Relaxed structures from a DFT study of the aqueous equilibrium [Ga(H2O)6]³⁺ + C4H4O4²⁻ ⇌ [Ga(C4H4O4)(H2O)5]⁺ + H2O; ligand, in any protonation state: succinate

They can include metastable forms and fragments. Learned potentials proposed many of the starting structures.

A dissolved species (4 C, 1 Ga, 14 H and 9 O atoms, charge +1, singlet), relaxed in B3LYP-D4 in a continuum of water:
28
pbc="F F F"
Ga -0.307 -0.124 1.276
O -0.014 0.941 -0.315
C 1.121 1.192 -0.887
O 2.177 1.371 -0.25
C 1.112 1.232 -2.403
C -0.131 0.596 -3.038
C -0.508 -0.727 -2.379
O -1.727 -0.951 -2.117
O 0.429 -1.527 -2.073
H 2.038 0.74 -2.735
H 1.199 2.288 -2.711
H 0.071 0.408 -4.106
H -0.995 1.272 -2.984
O -1.354 1.367 2.158
O -2.016 -0.755 0.473
O -0.674 -1.239 2.928
O 0.617 -1.742 0.509
O 1.369 0.617 2.087
H -0.947 1.776 2.942
H -2.276 1.166 2.394
H -2.373 -1.571 0.864
H -1.969 -0.9 -0.531
H -0.127 -2.037 3.038
H -0.656 -0.768 3.779
H 0.556 -1.77 -0.506
H 1.56 -1.815 0.734
H 1.89 0.976 1.294
H 1.935 -0.016 2.561

A dissolved species (4 C, 1 Ga, 14 H and 9 O atoms, charge +1, singlet), relaxed in B3LYP-D4 in a continuum of water:
28
pbc="F F F"
Ga 1.279 0.575 -0.925
O 1.409 -0.324 2.287
C 0.288 -0.125 1.779
O 0.103 0.413 0.622
C -0.97 -0.543 2.515
C -2.232 -0.461 1.663
C -2.094 -1.196 0.357
O -2.795 -0.65 -0.64
O -1.414 -2.199 0.19
H -1.073 0.099 3.404
H -0.8 -1.564 2.891
H -2.519 0.578 1.453
H -3.078 -0.923 2.2
O 2.346 0.753 -2.43
O -0.49 1.081 -1.906
O 2.895 0.168 0.237
O 0.927 -1.449 -1.228
O 1.483 2.571 -0.373
H -2.731 -1.216 -1.434
H 1.836 0.903 -3.238
H -1.305 0.709 -1.521
H -0.512 0.86 -2.852
H 3.419 -0.592 -0.065
H 2.513 -0.069 1.142
H 0.934 -1.717 -2.161
H 0.103 -1.811 -0.832
H 1.806 3.138 -1.094
H 0.673 2.992 -0.04

A dissolved species (4 C, 1 Ga, 12 H and 8 O atoms, charge +1, singlet), relaxed in B3LYP-D4 in a continuum of water:
25
pbc="F F F"
Ga 0.439 1.724 -0.569
O 0.833 -0.081 0.339
C -0.163 0.077 1.121
O -0.772 1.19 1.044
C -0.604 -1.012 2.051
C -0.556 -2.398 1.411
C -1.391 -2.522 0.162
O -1.622 -3.785 -0.18
O -1.81 -1.583 -0.5
H 0.08 -0.997 2.916
H -1.61 -0.772 2.42
H 0.475 -2.665 1.123
H -0.881 -3.164 2.129
O -0.933 0.726 -1.749
O -0.051 3.42 -1.076
O 1.85 1.318 -1.977
O 1.845 2.528 0.708
H -2.127 -3.819 -1.015
H -1.26 -0.127 -1.374
H -0.615 0.531 -2.647
H -0.809 3.4 -1.678
H 2.393 2.078 -2.252
H 2.471 0.604 -1.751
H 2.598 1.952 0.925
H 2.222 3.377 0.418

A dissolved species (4 C, 1 Ga, 14 H and 9 O atoms, charge +1, singlet), relaxed in B3LYP-D4 in a continuum of water:
28
pbc="F F F"
Ga 1.323 0.151 -0.135
O -0.264 -0.534 0.72
C -1.015 0.049 1.602
O -0.564 0.806 2.482
C -2.501 -0.223 1.486
C -2.922 -0.812 0.133
C -2.251 -0.107 -1.043
O -1.788 -0.805 -1.992
O -2.142 1.157 -0.989
H -3.014 0.728 1.696
H -2.782 -0.908 2.304
H -4.014 -0.71 0.023
H -2.689 -1.884 0.077
O 2.368 -1.474 0.497
O 0.847 -0.777 -1.853
O 1.842 1.119 1.545
O 3.017 0.839 -0.985
O 0.362 1.766 -0.839
H 0.994 1.121 2.097
H 3.083 -1.789 -0.083
H 0.73 2.129 -1.661
H 1.164 -1.694 -1.922
H 3.827 0.79 -0.447
H -0.153 -0.805 -2
H -0.633 1.606 -0.995
H 3.238 0.468 -1.858
H 2.11 2.046 1.423
H 1.826 -2.253 0.716

A dissolved species with 12 outer waters (4 C, 1 Ga, 38 H and 21 O atoms, charge +1, singlet), relaxed in B3LYP-D4 in a continuum of water:
64
pbc="F F F"
Ga 1.106 0.444 0.731
O 0.503 -0.664 3.827
C -0.476 -0.291 3.146
O -0.381 0.351 2.037
C -1.883 -0.598 3.624
C -2.96 -0.411 2.563
C -2.721 -1.206 1.306
O -3.451 -0.813 0.283
O -1.927 -2.147 1.24
H -2.092 0.063 4.48
H -1.879 -1.623 4.021
H -3.078 0.644 2.28
H -3.939 -0.732 2.958
O 2.44 0.448 -0.631
O -0.297 0.901 -0.675
O 2.433 -0.07 2.156
O 0.724 -1.578 0.456
O 1.271 2.388 1.206
H -3.274 -1.353 -0.557
H 2.318 1.226 -1.196
H -1.184 1.256 -0.375
H -0.471 0.226 -1.393
H 3.029 -0.835 1.89
H 1.873 -0.367 2.93
H 0.988 -1.872 -0.447
H -0.212 -1.83 0.599
H 1.688 2.955 0.495
H 0.39 2.811 1.429
O -0.726 -0.778 -2.697
H -1.562 -1.281 -2.528
H -0.876 -0.283 -3.517
O 2.265 3.918 -0.739
H 1.624 3.676 -1.45
H 3.13 3.617 -1.059
O 4.138 -1.935 1.36
H 3.759 -2.589 0.726
H 4.626 -1.297 0.787
O 1.808 -1.763 -2.048
H 0.947 -1.535 -2.461
H 2.132 -0.905 -1.66
O -1.121 3.414 1.783
H -1.742 2.944 1.181
H -1.213 4.353 1.561
O -2.96 -2.131 -1.941
H -2.619 -3.014 -1.634
H -3.708 -2.306 -2.534
O 3.172 -3.71 -0.578
H 2.54 -4.352 -0.222
H 2.639 -3.13 -1.166
O -2.619 2.001 -0.066
H -3.252 1.264 -0.032
H -2.759 2.49 -0.915
O 5.056 0.126 -0.215
H 4.088 0.289 -0.406
H 5.45 -0.105 -1.069
O 0.249 3.015 -2.39
H 0.555 2.665 -3.241
H 0.137 2.225 -1.81
O -2.527 3.474 -2.345
H -1.557 3.37 -2.479
H -2.933 3.107 -3.145
O -1.886 -4.208 -0.639
H -1.827 -3.551 0.09
H -0.968 -4.397 -0.885

A dissolved species with 12 outer waters (4 C, 1 Ga, 38 H and 21 O atoms, charge +1, singlet), relaxed in B3LYP-D4 in a continuum of water:
64
pbc="F F F"
Ga 0.283 0.471 0.716
O 0.262 1.472 -0.991
C 1.262 1.757 -1.745
O 2.406 2.013 -1.3
C 1.015 1.744 -3.238
C -0.322 1.116 -3.634
C -0.562 -0.228 -2.959
O -1.727 -0.484 -2.511
O 0.412 -1.026 -2.853
H 1.866 1.219 -3.696
H 1.071 2.785 -3.598
H -0.334 0.947 -4.723
H -1.158 1.787 -3.402
O -0.747 1.92 1.636
O -1.474 -0.33 0.22
O 0.407 -0.584 2.407
O 1.181 -1.069 -0.205
O 2.006 1.401 1.194
H -0.239 2.772 1.738
H -1.654 2.124 1.218
H -1.698 -1.239 0.571
H -1.618 -0.383 -0.757
H 0.367 -1.587 2.289
H -0.298 -0.343 3.062
H 0.954 -1.133 -1.165
H 2.183 -1.187 -0.116
H 2.402 1.677 0.314
H 2.652 0.842 1.704
O 0.921 3.984 1.855
H 0.999 4.382 2.736
H 1.642 3.328 1.804
O 0.21 -3.18 2.143
H 0.89 -3.532 1.548
H -0.631 -3.205 1.623
O 0.311 -3.751 -2.593
H 0.369 -2.766 -2.676
H 0.882 -3.97 -1.842
O 3.374 -0.356 2.667
H 3.922 -0.117 3.431
H 2.533 -0.687 3.03
O -2.132 -2.827 0.808
H -2.978 -3.01 1.245
H -2.257 -3.04 -0.163
O -3.145 2.319 0.727
H -3.247 2.032 -0.214
H -3.574 1.61 1.261
O -2.296 -3.125 -1.833
H -2.147 -2.183 -2.092
H -1.441 -3.549 -2.076
O -3.457 1.565 -1.912
H -4.355 1.246 -2.084
H -2.862 0.825 -2.192
O -4.079 0.268 2.389
H -3.28 0.229 2.959
H -4.062 -0.56 1.885
O 3.745 -1.409 0.083
H 3.847 -1.063 0.992
H 4.158 -0.74 -0.517
O 4.62 0.424 -1.76
H 5.419 0.937 -1.564
H 3.88 1.069 -1.698
O -1.654 0.449 3.807
H -1.402 1.249 3.299
H -1.621 0.699 4.743
